Relaxed structures: P42/ncm AuBr(001) on F-43m AlSb(110)

3 cells of AuBr(001) on 2 of AlSb(110), with [100] along [1-10]; the film is strained by +4.2% and −1.8% in the plane and −1.1% along its normal. The learned potential PET-MAD placed the film on the substrate, for up to three pairs of terminations. DFT then relaxed up to 6 Å on each side of the interface, with the rest of the substrate held and the rest of the film rigid, and the same atoms of each slab alone.

The strained slab of P42/ncm AuBr(001) alone (18 Au and 18 Br atoms), relaxed in r2SCAN+rVV10:
36
Lattice="4.3594 0 0 0 12.3304 0 0 0 30.24" pbc="T T F"
Br 4.288 11.822 6.948
Br 4.284 3.603 6.956
Br 4.291 7.71 6.952
Au 1.003 0.525 8.927
Au 3.189 2.583 8.929
Au 1.005 4.634 8.93
Au 3.193 6.694 8.927
Au 1.009 8.747 8.926
Au 3.193 10.806 8.927
Br 2.089 1.564 10.891
Br 2.096 5.673 10.888
Br 2.094 9.787 10.889
Br 4.27 3.617 13.152
Br 4.27 7.728 13.152
Br 4.27 11.838 13.152
Au 3.184 0.544 15.115
Au 1.002 2.599 15.121
Au 3.184 4.654 15.115
Au 1.002 6.709 15.121
Au 3.184 8.764 15.115
Au 1.002 10.819 15.121
Br 2.092 1.568 17.081
Br 2.092 5.678 17.081
Br 2.092 9.788 17.081
Br 4.269 3.626 19.354
Br 4.269 7.736 19.354
Br 4.269 11.846 19.354
Au 1.006 0.54 21.316
Au 3.178 2.589 21.316
Au 1.006 4.65 21.316
Au 3.178 6.7 21.316
Au 1.006 8.76 21.316
Au 3.178 10.81 21.316
Br 2.097 1.564 23.292
Br 2.097 5.674 23.292
Br 2.097 9.784 23.292
